Relaxed structures from a DFT study of gaseous Ca(OH)2; name: dihydroxocalcium

They can include metastable forms and fragments. An ion may have rearranged or come apart. Learned potentials proposed many of the starting structures.

The neutral form of Ca(OH)2 (1 Ca, 2 H and 2 O atoms, singlet), relaxed in ωB97X-D3(BJ):
5
pbc="F F F"
Ca 0.008 0.004 0.002
O 0.506 0.15 -1.97
H 0.737 0.219 -2.892
O -0.505 -0.15 1.971
H -0.746 -0.224 2.889

The cation of Ca(OH)2 (1 Ca, 2 H and 2 O atoms, charge +1, doublet), relaxed in ωB97X-D3(BJ):
5
pbc="F F F"
Ca -0.78 1.523 0.353
O 0.168 0.364 -1.052
H 0.623 -0.375 -1.467
O -0.194 -0.313 1.063
H 0.182 -1.198 1.103

The anion of Ca(OH)2 (1 Ca, 2 H and 2 O atoms, charge -1, doublet), relaxed in ωB97X-D3(BJ):
5
pbc="F F F"
Ca 0.796 -0.424 0.171
O 0.454 0.147 -1.789
H 0.276 0.417 -2.685
O -0.464 -0.143 1.789
H -1.062 0.003 2.515
